Relaxed structures from a DFT study of gaseous Pd(allyl)2; name: bis(allyl)palladium

They can include metastable forms and fragments. An ion may have rearranged or come apart. Learned potentials proposed many of the starting structures.

The neutral form of Pd(allyl)2 (6 C, 10 H and 1 Pd atoms, singlet), relaxed in ωB97X-D3(BJ):
17
pbc="F F F"
Pd 0 0 0
C -1.648 -0.011 -1.401
C -1.599 1.22 -0.708
C -1.605 1.268 0.706
H -2.25 -0.837 -1.004
H -1.491 -0.019 -2.483
H -1.26 2.108 -1.254
H -2.203 0.546 1.273
H -1.416 2.221 1.206
C 1.65 0.013 1.4
C 1.599 -1.219 0.708
C 1.603 -1.27 -0.705
H 1.495 0.023 2.482
H 2.252 0.838 1
H 1.26 -2.107 1.257
H 2.202 -0.55 -1.274
H 1.412 -2.224 -1.203

The cation of Pd(allyl)2 (6 C, 10 H and 1 Pd atoms, charge +1, doublet), relaxed in ωB97X-D3(BJ):
17
pbc="F F F"
Pd -0.004 0.149 0.282
C -1.554 -0.186 -1.229
C -1.627 1.146 -0.777
C -1.854 1.395 0.589
H -2.115 -0.978 -0.72
H -1.231 -0.399 -2.252
H -1.3 1.962 -1.432
H -2.378 0.658 1.211
H -1.74 2.404 0.998
C 1.816 -0.263 1.535
C 1.632 -1.263 0.561
C 1.588 -0.895 -0.798
H 1.677 -0.487 2.596
H 2.334 0.672 1.283
H 1.311 -2.265 0.864
H 2.149 -0.023 -1.157
H 1.296 -1.629 -1.554

The anion of Pd(allyl)2 (6 C, 10 H and 1 Pd atoms, charge -1, doublet), relaxed in ωB97X-D3(BJ):
17
pbc="F F F"
Pd 0.158 -0.168 -0.019
C 0.119 -2.256 0.85
C -0.854 -1.389 1.415
C -0.593 -0.252 2.212
H -0.214 -3.103 0.243
H 1.1 -2.368 1.327
H -1.898 -1.542 1.102
H -1.424 0.372 2.554
H 0.355 -0.151 2.753
C 1.168 0.347 -1.828
C 0.688 1.567 -1.242
C -0.612 2.092 -1.369
H 0.635 -0.059 -2.698
H 2.251 0.173 -1.844
H 1.406 2.168 -0.666
H -1.363 1.6 -1.996
H -0.921 2.97 -0.794
